Relaxed crystal structures

U3Pt4 (R-3), relaxed in r2SCAN:
{"group": "R-3", "cell": {"a": 13.442, "c": 5.692}, "sites": [["U", "18f", 0.0439, 0.2115, 0.2399], ["Pt", "3a", 0, 0, 0], ["Pt", "3b", 0, 0, 0.5], ["Pt", "18f", 0.0542, 0.2735, 0.7225]]}

ThUPt2 (Pmmn), relaxed in r2SCAN:
{"group": "Pmmn", "origin": 2, "cell": {"a": 3.934, "b": 4.366, "c": 11.14}, "sites": [["Th", "2a", 0.25, 0.25, 0.1195], ["U", "2b", 0.25, 0.75, 0.3884], ["Pt", "2a", 0.25, 0.25, 0.8468], ["Pt", "2b", 0.25, 0.75, 0.6524]]}

LaUPt2 (Pmmn), relaxed in r2SCAN:
{"group": "Pmmn", "origin": 2, "cell": {"a": 3.912, "b": 4.417, "c": 11.196}, "sites": [["La", "2a", 0.25, 0.25, 0.1159], ["U", "2b", 0.25, 0.75, 0.3855], ["Pt", "2a", 0.25, 0.25, 0.8291], ["Pt", "2b", 0.25, 0.75, 0.6413]]}

La8Pt8H (Cmm2), no spin, relaxed in r2SCAN:
{"group": "Cmm2", "cell": {"a": 7.989, "b": 9.089, "c": 11.185}, "sites": [["La", "4e", 0, 0.2323, 0.11], ["La", "4d", 0.2481, 0, 0.8869], ["La", "2a", 0, 0, 0.386], ["La", "2b", 0, 0.5, 0.3809], ["La", "4c", 0.25, 0.25, 0.6122], ["Pt", "4e", 0, 0.2559, 0.8322], ["Pt", "4d", 0.2721, 0, 0.1644], ["Pt", "2a", 0, 0, 0.6565], ["Pt", "2b", 0, 0.5, 0.6541], ["Pt", "4c", 0.25, 0.25, 0.3391], ["H", "2a", 0, 0, 0.0055]]}

SrUPt2 (Pmmn), relaxed in r2SCAN:
{"group": "Pmmn", "origin": 2, "cell": {"a": 3.956, "b": 4.436, "c": 11.291}, "sites": [["Sr", "2a", 0.25, 0.25, 0.1132], ["U", "2b", 0.25, 0.75, 0.3862], ["Pt", "2a", 0.25, 0.25, 0.8065], ["Pt", "2b", 0.25, 0.75, 0.6361]]}

BaUPt2 (Pmmn), relaxed in r2SCAN:
{"group": "Pmmn", "origin": 2, "cell": {"a": 4.028, "b": 4.447, "c": 11.839}, "sites": [["Ba", "2a", 0.25, 0.25, 0.1213], ["U", "2b", 0.25, 0.75, 0.3925], ["Pt", "2a", 0.25, 0.25, 0.7902], ["Pt", "2b", 0.25, 0.75, 0.6283]]}

BaCaU2Pt4 (P2/c), relaxed in r2SCAN:
{"group": "P2/c", "cell": {"a": 5.935, "b": 11.316, "c": 5.912, "beta": 96.29}, "sites": [["Ba", "2e", 0, 0.1034, 0.25], ["Ca", "2f", 0.5, 0.8766, 0.25], ["U", "4g", 0.7504, 0.3864, 0.4937], ["Pt", "2e", 0, 0.8011, 0.25], ["Pt", "2f", 0.5, 0.1891, 0.25], ["Pt", "4g", 0.7437, 0.6367, 0.495]]}

KU2Pt4 (Immm), relaxed in r2SCAN:
{"group": "Immm", "cell": {"a": 3.997, "b": 4.391, "c": 18.435}, "sites": [["K", "2a", 0, 0, 0], ["U", "4j", 0.5, 0, 0.3188], ["Pt", "4i", 0, 0, 0.4285], ["Pt", "4j", 0.5, 0, 0.1668]]}

CsU2Pt4 (Immm), relaxed in r2SCAN:
{"group": "Immm", "cell": {"a": 4.06, "b": 4.449, "c": 18.889}, "sites": [["Cs", "2a", 0, 0, 0], ["U", "4j", 0.5, 0, 0.317], ["Pt", "4i", 0, 0, 0.4239], ["Pt", "4j", 0.5, 0, 0.1702]]}

Nd6U12Pt23 (P-3), relaxed in r2SCAN:
{"group": "P-3", "cell": {"a": 13.411, "c": 5.764}, "sites": [["Nd", "6g", 0.0393, 0.2048, 0.2395], ["U", "6g", 0.712, 0.5458, 0.5659], ["U", "6g", 0.377, 0.8781, 0.9137], ["Pt", "1b", 0, 0, 0.5], ["Pt", "2d", "1/3", "2/3", 0.6748], ["Pt", "2d", "1/3", "2/3", 0.1759], ["Pt", "6g", 0.0541, 0.2799, 0.7244], ["Pt", "6g", 0.718, 0.5995, 0.0491], ["Pt", "6g", 0.3881, 0.9395, 0.3918]]}

BaU4Pt5 (Cmcm), relaxed in r2SCAN:
{"group": "Cmcm", "cell": {"a": 3.976, "b": 56.091, "c": 4.375}, "sites": [["Ba", "4c", 0, 0.2236, 0.25], ["U", "4c", 0, 0.0252, 0.25], ["U", "4c", 0, 0.4308, 0.25], ["U", "4c", 0, 0.6196, 0.25], ["U", "4c", 0, 0.8353, 0.25], ["Pt", "4c", 0, 0.0764, 0.25], ["Pt", "4c", 0, 0.2964, 0.25], ["Pt", "4c", 0, 0.4819, 0.25], ["Pt", "4c", 0, 0.6695, 0.25], ["Pt", "4c", 0, 0.8872, 0.25]]}

Ba3CaU4Pt8 (Cmm2), relaxed in r2SCAN:
{"group": "Cmm2", "cell": {"a": 7.965, "b": 8.857, "c": 11.647}, "sites": [["Ca", "2a", 0, 0, 0.065], ["Ba", "2b", 0, 0.5, 0.0933], ["Ba", "4c", 0.25, 0.25, 0.3173], ["U", "4d", 0.2483, 0, 0.5991], ["U", "4e", 0, 0.2545, 0.8191], ["Pt", "2a", 0, 0, 0.4147], ["Pt", "2b", 0, 0.5, 0.4139], ["Pt", "4c", 0.25, 0.25, 0.0062], ["Pt", "4d", 0.244, 0, 0.8413], ["Pt", "4e", 0, 0.2514, 0.578]]}

Ba2SrCaU4Pt8 (Cmm2), relaxed in r2SCAN:
{"group": "Cmm2", "cell": {"a": 7.933, "b": 8.852, "c": 11.519}, "sites": [["Ca", "2a", 0, 0, 0.063], ["Sr", "2b", 0, 0.5, 0.078], ["Ba", "4c", 0.25, 0.25, 0.3054], ["U", "4d", 0.2497, 0, 0.5902], ["U", "4e", 0, 0.2519, 0.8133], ["Pt", "2a", 0, 0, 0.4038], ["Pt", "2b", 0, 0.5, 0.4012], ["Pt", "4c", 0.25, 0.25, 0.0021], ["Pt", "4d", 0.2472, 0, 0.8363], ["Pt", "4e", 0, 0.2509, 0.5697]]}
